Relaxed structures: Pm-3m HfRu(111) on P63/mmc BaAgP(0001)

2 cells of HfRu(111) on 2 of BaAgP(0001), with [10-1] along [11-20]; the film is strained by −1.5% and −1.5% in the plane and +1.7% along its normal. The learned potential PET-MAD placed the film on the substrate, for up to three pairs of terminations. DFT then relaxed up to 6 Å on each side of the interface, with the rest of the substrate held and the rest of the film rigid, and the same atoms of each slab alone.

The strained slab of Pm-3m HfRu(111) alone (14 Hf and 14 Ru atoms), relaxed in r2SCAN+rVV10:
28
Lattice="4.4837 0 0 0 7.7661 0 0 0 25.6" pbc="T T F"
Ru 0.006 2.555 6.845
Ru 2.248 6.438 6.844
Hf 2.248 1.267 7.503
Hf 0.006 5.15 7.503
Ru 2.248 3.854 8.505
Ru 0.006 7.737 8.505
Hf 0.006 2.557 9.371
Hf 2.248 6.44 9.371
Ru 2.248 1.265 10.361
Ru 0.006 5.148 10.361
Hf 2.248 3.852 11.268
Hf 0.006 7.735 11.268
Ru 0.006 2.559 12.234
Ru 2.248 6.442 12.234
Hf 2.248 1.264 13.179
Hf 0.006 5.147 13.179
Ru 2.25 3.852 14.128
Ru 0.008 7.735 14.128
Hf 0.01 2.557 15.091
Hf 2.252 6.44 15.091
Ru 2.252 1.262 16.037
Ru 0.011 5.145 16.037
Hf 2.254 3.85 17.036
Hf 0.012 7.733 17.036
Ru 0.013 2.557 17.823
Ru 2.255 6.44 17.823
Hf 2.254 1.265 18.774
Hf 0.013 5.148 18.774

The interface (10 Ag, 10 Ba, 14 Hf, 10 P and 14 Ru atoms), relaxed in r2SCAN+rVV10:
58
Lattice="4.4837 0 0 0 7.7661 0 0 0 48" pbc="T T F"
Ba 4.481 0.079 6.803
Ag 4.481 5.013 8.446
P 2.241 6.474 8.496
Ag 2.243 1.42 8.704
P 4.483 2.541 8.845
Ba 2.24 3.928 10.837
Ba 4.481 7.725 10.865
P 2.242 1.294 13.07
Ag 0 2.589 13.07
P 0 5.177 13.07
Ag 2.242 6.472 13.07
Ba 0 0 15.286
Ba 2.242 3.883 15.286
Ag 2.242 1.294 17.503
P 0 2.589 17.503
Ag 0 5.177 17.503
P 2.242 6.472 17.503
Ba 0 0 19.719
Ba 2.242 3.883 19.719
P 2.242 1.294 21.935
Ag 0 2.589 21.935
P 0 5.177 21.935
Ag 2.242 6.472 21.935
Ba 2.241 3.861 24.058
Ba 0.003 0.044 24.236
P 2.246 6.646 26.093
P 0.008 2.318 26.459
Ag 2.25 1.047 27.284
Ba 2.251 4.102 27.434
Ag 0.006 6.595 27.51
Hf 0.008 2.299 29.112
Hf 2.248 6.645 29.252
Ru 0.007 5.161 30.174
Ru 2.249 1.294 30.27
Hf 2.249 3.884 31.001
Hf 0.007 7.74 31.124
Ru 0.007 2.584 32.058
Ru 2.249 6.47 32.065
Hf 2.249 1.315 33.008
Hf 0.007 5.147 32.959
Ru 2.249 3.887 33.944
Ru 0.007 7.759 33.953
Hf 0.007 2.584 34.879
Hf 2.249 6.468 34.879
Ru 2.249 1.29 35.824
Ru 0.007 5.173 35.824
Hf 2.25 3.878 36.8
Hf 0.008 7.761 36.8
Ru 0.009 2.582 37.711
Ru 2.251 6.465 37.711
Hf 2.251 1.288 38.701
Hf 0.009 5.171 38.701
Ru 2.253 3.874 39.556
Ru 0.011 7.757 39.556
Hf 0.012 2.581 40.581
Hf 2.253 6.464 40.581
Ru 2.252 1.281 41.235
Ru 0.01 5.164 41.235

The strained slab of Pm-3m HfRu(111) alone (14 Hf and 14 Ru atoms), relaxed in r2SCAN+rVV10:
28
Lattice="4.4837 0 0 0 7.7661 0 0 0 25.6" pbc="T T F"
Hf 0.01 2.614 6.847
Hf 2.252 6.497 6.847
Ru 2.253 1.32 7.793
Ru 0.011 5.203 7.793
Hf 0.01 0.026 8.568
Hf 2.252 3.909 8.568
Ru 0.01 2.612 9.571
Ru 2.252 6.496 9.571
Hf 2.252 1.318 10.515
Hf 0.01 5.201 10.515
Ru 0.01 0.024 11.486
Ru 2.252 3.907 11.486
Hf 0.01 2.61 12.416
Hf 2.252 6.493 12.416
Ru 2.252 1.316 13.361
Ru 0.01 5.199 13.361
Hf 0.011 0.02 14.337
Hf 2.253 3.903 14.337
Ru 0.012 2.608 15.248
Ru 2.253 6.491 15.248
Hf 2.254 1.313 16.238
Hf 0.012 5.196 16.238
Ru 0.013 0.017 17.094
Ru 2.255 3.9 17.094
Hf 0.014 2.606 18.118
Hf 2.256 6.489 18.118
Ru 2.254 1.307 18.772
Ru 0.012 5.19 18.772
